Relaxed structures from a DFT study of these cases:
- solid Sn(C6H11)3Cl (C6H11 has SMILES [CH-]1CCCCC1); molecular crystal, 4 formula units per primitive cell
- gaseous Sn(C6H11)3Cl (C6H11 has SMILES [CH-]1CCCCC1); 4 formula units per primitive cell

They can include metastable forms, forms that only their symmetry keeps from distorting, and reference structures, such as a clean host or a free molecule. Many lattices were held, and may come from another functional.

The crystal (Sn(C6H11)3Cl), relaxed in rev-vdW-DF2 with the lattice free:
{"group": "P2_1/c", "cell": {"a": 10.765, "b": 16.689, "c": 11.055, "beta": 111.62}, "sites": [["C", "4e", 0.0756, 0.5606, 0.4069], ["C", "4e", 0.1169, 0.6291, 0.3372], ["C", "4e", 0.1219, 0.6416, 0.8664], ["C", "4e", 0.1249, 0.5939, 0.9859], ["C", "4e", 0.145, 0.0176, 0.8953], ["C", "4e", 0.179, 0.5089, 0.9834], ["C", "4e", 0.1996, 0.2453, 0.2487], ["C", "4e", 0.2611, 0.1825, 0.7055], ["C", "4e", 0.2616, 0.6456, 0.8599], ["C", "4e", 0.2625, 0.1668, 0.2267], ["C", "4e", 0.2694, 0.6386, 0.3877], ["C", "4e", 0.2969, 0.0081, 0.9499], ["C", "4e", 0.3152, 0.5606, 0.8562], ["C", "4e", 0.317, 0.5109, 0.9734], ["C", "4e", 0.3387, 0.5595, 0.3792], ["C", "4e", 0.4139, 0.1813, 0.7741], ["C", "4e", 0.4155, 0.1682, 0.2932], ["C", "4e", 0.4764, 0.2407, 0.2505], ["Cl", "4e", 0.0216, 0.7262, 0.5727], ["H", "4e", 0.0249, 0.5909, 0.9917], ["H", "4e", 0.0339, 0.0522, 0.1328], ["H", "4e", 0.0553, 0.6107, 0.7776], ["H", "4e", 0.0795, 0.6166, 0.2315], ["H", "4e", 0.1032, 0.5756, 0.5111], ["H", "4e", 0.1085, 0.024, 0.3989], ["H", "4e", 0.1125, 0.0339, 0.791], ["H", "4e", 0.1136, 0.0672, 0.9438], ["H", "4e", 0.1833, 0.0244, 0.5712], ["H", "4e", 0.1898, 0.625, 0.0752], ["H", "4e", 0.216, 0.2485, 0.8532], ["H", "4e", 0.2186, 0.126, 0.725], ["H", "4e", 0.2221, 0.1152, 0.263], ["H", "4e", 0.2358, 0.1572, 0.121], ["H", "4e", 0.2358, 0.1852, 0.5988], ["H", "4e", 0.2503, 0.531, 0.7651], ["H", "4e", 0.2594, 0.6793, 0.7733], ["H", "4e", 0.2981, 0.6856, 0.333], ["H", "4e", 0.3061, 0.6582, 0.4908], ["H", "4e", 0.3108, 0.5428, 0.2755], ["H", "4e", 0.3307, 0.6776, 0.9463], ["H", "4e", 0.3314, 0.5059, 0.5553], ["H", "4e", 0.3452, 0.065, 0.9411], ["H", "4e", 0.3525, 0.0506, 0.4678], ["H", "4e", 0.3895, 0.5378, 0.0633], ["H", "4e", 0.414, 0.7417, 0.1975], ["H", "4e", 0.4162, 0.5634, 0.8526], ["H", "4e", 0.4395, 0.1738, 0.8801], ["H", "4e", 0.4426, 0.1706, 0.4001], ["H", "4e", 0.448, 0.5676, 0.4189], ["H", "4e", 0.4564, 0.129, 0.7414], ["H", "4e", 0.4578, 0.1119, 0.2723], ["H", "4e", 0.4586, 0.2353, 0.1454], ["Sn", "4e", 0.0188, 0.7426, 0.3481]]}

A free molecule (18 C, 1 Cl, 33 H and 1 Sn atoms), relaxed in rev-vdW-DF2:
53
pbc="F F F"
H 4.179 -0.36 4.403
H 4.442 -0.529 2.659
H 0.332 3.089 -4.175
H -0.039 4.772 -3.768
H -2.589 -4.443 -0.795
H -4.317 -4.26 -0.447
H 3.746 1.804 3.193
H 2.28 1.206 3.99
H 1.915 -1.383 4.189
H 3.139 -2.472 3.513
H 0.947 4.471 -1.498
H 2.134 4.031 -2.738
H -2.063 3.298 -3.514
H -1.593 4.021 -1.966
H -3.811 -2.532 1.281
H -2.929 -4.027 1.639
H -3.645 -2.964 -2.497
H -4.25 -1.891 -1.223
H 1.759 1.979 1.682
H 2.983 0.882 1.016
H 1.141 -2.31 2.014
H 2.597 -1.718 1.207
H 1.633 1.617 -2.424
H 2.095 2.351 -0.884
H -0.92 1.175 -2.912
H -2.114 1.604 -1.673
H -1.455 -2.022 1.906
H -0.861 -3.094 0.625
H -1.294 -2.431 -1.889
H -2.186 -0.947 -2.241
H 0.442 0.032 2.532
H -0.307 2.543 -0.222
H -2.508 -0.528 0.201
Cl 1.551 -1.338 -1.641
C 3.664 -0.361 3.428
C 0.059 3.761 -3.34
C -3.358 -3.715 -0.474
C 2.997 0.994 3.175
C 2.642 -1.499 3.363
C 1.172 3.731 -2.289
C -1.274 3.302 -2.743
C -3.001 -3.193 0.92
C -3.42 -2.572 -1.491
C 2.247 1.001 1.835
C 1.887 -1.498 2.025
C 1.304 2.339 -1.654
C -1.147 1.907 -2.113
C -1.684 -2.404 0.896
C -2.105 -1.778 -1.52
C 1.222 -0.14 1.763
C -0.031 1.87 -1.06
C -1.739 -1.258 -0.124
Sn 0.132 -0.114 -0.139

A free molecule (18 C, 1 Cl, 33 H and 1 Sn atoms), relaxed in rev-vdW-DF2:
53
pbc="F F F"
H -3.036 3.57 3.342
H -1.792 3.759 2.097
H 1.594 -3.106 3.09
H 2.341 -4.611 2.528
H 3.259 1.155 -3.128
H 2.892 2.338 -4.393
H -4.013 3.381 1.031
H -4.218 1.874 1.942
H -2.377 1.186 3.678
H -0.973 2.246 3.902
H 2.739 -3.607 0.279
H 3.478 -2.599 1.536
H -0.17 -4.749 2.454
H 0.532 -4.909 0.834
H 0.678 1.259 -4.799
H 1.978 0.065 -4.968
H 2.454 3.282 -2.104
H 0.965 3.204 -3.064
H -3.444 1.373 -0.369
H -2.047 2.444 -0.155
H -0.399 0.24 2.513
H -0.18 1.747 1.606
H 1.553 -1.038 1.474
H 2.246 -1.211 -0.147
H -0.686 -2.358 2.038
H -1.415 -3.36 0.769
H 0.058 -0.847 -3.628
H 1.553 -0.782 -2.676
H 1.845 1.191 -0.917
H 0.539 2.379 -0.761
H -2.614 -0.139 1.424
H 0.462 -2.839 -0.78
H -0.744 1.268 -2.592
Cl -2.678 -1.581 -1.8
C -2.491 3.03 2.55
C 1.746 -3.744 2.197
C 2.432 1.709 -3.613
C -3.463 2.534 1.475
C -1.688 1.872 3.15
C 2.511 -2.946 1.136
C 0.382 -4.201 1.671
C 1.457 0.708 -4.238
C 1.735 2.584 -2.567
C -2.726 1.75 0.379
C -0.945 1.086 2.059
C 1.686 -1.751 0.636
C -0.45 -3.01 1.173
C 0.78 -0.155 -3.163
C 1.059 1.728 -1.485
C -1.915 0.592 0.976
C 0.315 -2.204 0.115
C 0.085 0.717 -2.109
Sn -0.889 -0.525 -0.598
